Relaxed crystal structures

K2BaHgBi2 (Pmc21), relaxed in r2SCAN+rVV10:
{"group": "Pmc2_1", "cell": {"a": 5.117, "b": 9.992, "c": 8.653}, "sites": [["K", "2a", 0, 0.1622, 0], ["K", "2b", 0.5, 0.0756, 0.3281], ["Ba", "2a", 0, 0.4561, 0.3534], ["Hg", "2b", 0.5, 0.3218, 0.6994], ["Bi", "2a", 0, 0.177, 0.6066], ["Bi", "2b", 0.5, 0.3824, 0.0699]]}

BaAl2 (Fd-3m), relaxed in r2SCAN+rVV10:
{"group": "Fd-3m", "origin": 2, "cell": {"a": 8.47}, "sites": [["Ba", "8b", 0.375, 0.375, 0.375], ["Al", "16c", 0, 0, 0]]}

BaTl2 (P63/mmc), relaxed in r2SCAN+rVV10:
{"group": "P6_3/mmc", "cell": {"a": 5.249, "c": 8.439}, "sites": [["Ba", "2b", 0, 0, 0.25], ["Tl", "4f", "1/3", "2/3", 0.454]]}

BaHg2Tl6 (P4/mmm), relaxed in r2SCAN+rVV10:
{"group": "P4/mmm", "cell": {"a": 4.822, "c": 11.584}, "sites": [["Ba", "1a", 0, 0, 0], ["Hg", "2h", 0.5, 0.5, 0.1223], ["Tl", "4i", 0, 0.5, 0.2857], ["Tl", "1b", 0, 0, 0.5], ["Tl", "1d", 0.5, 0.5, 0.5]]}

BaHg2In6 (P4/mmm), relaxed in PBEsol:
{"group": "P4/mmm", "cell": {"a": 4.722, "c": 10.944}, "sites": [["Ba", "1a", 0, 0, 0], ["Hg", "2h", 0.5, 0.5, 0.1288], ["In", "4i", 0, 0.5, 0.294], ["In", "1b", 0, 0, 0.5], ["In", "1d", 0.5, 0.5, 0.5]]}

BaMg5In2Te (I4/mmm), relaxed in r2SCAN+rVV10:
{"group": "I4/mmm", "cell": {"a": 4.822, "c": 42.781}, "sites": [["Mg", "4c", 0, 0.5, 0], ["In", "4e", 0, 0, 0.0468], ["Mg", "4e", 0, 0, 0.4559], ["Mg", "8g", 0, 0.5, 0.0906], ["In", "4e", 0, 0, 0.1293], ["Mg", "4e", 0, 0, 0.3603], ["Ba", "4e", 0, 0, 0.2093], ["Te", "4e", 0, 0, 0.2916]]}

BaHg7Te (I4/mmm), no spin, relaxed in r2SCAN+rVV10:
{"group": "I4/mmm", "cell": {"a": 4.96, "c": 44.342}, "sites": [["Hg", "4c", 0, 0.5, 0], ["Hg", "4e", 0, 0, 0.0442], ["Hg", "4e", 0, 0, 0.4557], ["Hg", "8g", 0, 0.5, 0.0896], ["Hg", "4e", 0, 0, 0.1337], ["Hg", "4e", 0, 0, 0.3645], ["Ba", "4e", 0, 0, 0.2112], ["Te", "4e", 0, 0, 0.2897]]}

Ba4Cd21Te5 (P321), relaxed in r2SCAN+rVV10:
{"group": "P321", "cell": {"a": 5.093, "c": 37.814}, "sites": [["Te", "1a", 0, 0, 0], ["Ba", "2d", "1/3", "2/3", 0.052], ["Te", "2d", "1/3", "2/3", 0.896], ["Ba", "2c", 0, 0, 0.1561], ["Te", "2d", "1/3", "2/3", 0.2047], ["Cd", "6g", 0.3328, 0.0047, 0.2736], ["Cd", "6g", 0.6648, -0.0016, 0.3498], ["Cd", "6g", 0.3333, -0.0004, 0.4255], ["Cd", "3f", 0.6661, 0, 0.5]]}

Ba4Mg21Te5 (P321), relaxed in r2SCAN+rVV10:
{"group": "P321", "cell": {"a": 5.405, "c": 34.32}, "sites": [["Te", "1a", 0, 0, 0], ["Ba", "2d", "1/3", "2/3", 0.0527], ["Te", "2d", "1/3", "2/3", 0.8944], ["Ba", "2c", 0, 0, 0.1587], ["Te", "2d", "1/3", "2/3", 0.2063], ["Mg", "6g", 0.3299, 0.0008, 0.2746], ["Mg", "6g", 0.6661, -0.0013, 0.3497], ["Mg", "6g", 0.3328, -0.0005, 0.4248], ["Mg", "3f", 0.6668, 0, 0.5]]}

NaBa2Tl9 (P4/mmm), relaxed in PBEsol:
{"group": "P4/mmm", "cell": {"a": 4.919, "c": 14.845}, "sites": [["Na", "1a", 0, 0, 0], ["Ba", "2g", 0, 0, 0.3193], ["Tl", "1c", 0.5, 0.5, 0], ["Tl", "2h", 0.5, 0.5, 0.3503], ["Tl", "4i", 0, 0.5, 0.1486], ["Tl", "2e", 0, 0.5, 0.5]]}

BaHg2Tl6 (P-31m), no spin, relaxed in r2SCAN+rVV10:
{"group": "P-31m", "cell": {"a": 5.979, "c": 8.52}, "sites": [["Ba", "1a", 0, 0, 0], ["Hg", "2c", "1/3", "2/3", 0], ["Tl", "6k", 0.3489, 0, 0.3367]]}

BaHg2Tl6 (P-31m), relaxed in r2SCAN:
{"group": "P-31m", "cell": {"a": 6.035, "c": 8.672}, "sites": [["Ba", "1a", 0, 0, 0], ["Hg", "2c", "1/3", "2/3", 0], ["Tl", "6k", 0.3489, 0, 0.3375]]}

NaBaTl7 (P-6m2), relaxed in r2SCAN:
{"group": "P-6m2", "cell": {"a": 5.495, "c": 10.585}, "sites": [["Na", "1a", 0, 0, 0], ["Ba", "1d", "1/3", "2/3", 0.5], ["Tl", "1e", "2/3", "1/3", 0], ["Tl", "2g", 0, 0, 0.3282], ["Tl", "2h", "1/3", "2/3", 0.1525], ["Tl", "2i", "2/3", "1/3", 0.2972]]}

BaHg2In6 (P4/mmm), relaxed in r2SCAN+rVV10:
{"group": "P4/mmm", "cell": {"a": 4.728, "c": 10.995}, "sites": [["Ba", "1a", 0, 0, 0], ["Hg", "2h", 0.5, 0.5, 0.1293], ["In", "4i", 0, 0.5, 0.2938], ["In", "1b", 0, 0, 0.5], ["In", "1d", 0.5, 0.5, 0.5]]}
